Relaxed point defects in K24Ir8O33 (Fmm2)

Each is one defect in a periodic cell, named by the atoms that it adds and removes. Nearby atoms may have rearranged, and its site needn't be the most stable one. Unless it was free, the lattice is the bulk crystal's, which may come from another functional.

One O vacancy (Ir8K24O32, net moment 4 μB), relaxed in r2SCAN:
64
Lattice="7.2324 0 8.8573 7.2324 0 -8.8573 -7.2324 8.9382 0" pbc="T T T"
K 5.407 2.235 -6.637
K 1.791 6.703 -6.637
O 7.217 0 -6.27
O 3.601 4.47 -6.27
Ir 7.215 0 -4.422
K 10.83 0 -4.422
O 7.215 1.851 -4.422
O 3.602 2.618 -4.422
Ir 3.599 4.469 -4.422
K 7.215 4.469 -4.422
O 3.595 6.32 -4.423
O -0.017 7.087 -4.422
O 7.214 0 -2.574
O 3.597 4.469 -2.575
K 1.791 2.235 -2.208
K 5.407 2.234 -2.208
K 9.023 2.235 -2.208
K -1.826 6.704 -2.208
K 1.791 6.704 -2.208
K 5.407 6.704 -2.208
O 3.593 0 -1.842
O 10.833 0 -1.842
O -0.019 4.469 -1.842
O 7.213 4.469 -1.842
Ir 3.599 0 0.006
K 7.215 0 0.007
Ir 10.831 0 0.006
K 14.448 0 0.006
O 3.599 1.851 0.006
O 10.831 1.851 0.006
O -0.017 2.618 0.006
O 7.215 2.618 0.007
Ir -0.017 4.469 0.006
K 3.599 4.469 0.006
Ir 7.215 4.469 0.006
K 10.831 4.469 0.006
O -0.017 6.32 0.007
O 7.215 6.32 0.006
O -3.633 7.087 0.006
O 3.599 7.087 0.006
O 3.605 0 1.854
O 10.829 0 1.854
O -0.015 4.469 1.854
O 7.217 4.47 1.854
K 1.791 2.235 2.22
K 5.407 2.234 2.221
K 9.023 2.235 2.221
K -1.825 6.704 2.221
K 1.791 6.703 2.221
K 5.407 6.704 2.22
O 7.217 0 2.587
O 3.601 4.469 2.587
Ir 7.215 0 4.435
K 10.832 0 4.435
O 7.215 1.851 4.435
O 3.595 2.618 4.434
Ir 3.599 4.469 4.435
K 7.215 4.469 4.435
O 3.602 6.32 4.435
O -0.017 7.087 4.435
O 7.213 0 6.283
O 3.597 4.47 6.283
K 5.407 2.234 6.649
K 1.791 6.703 6.649
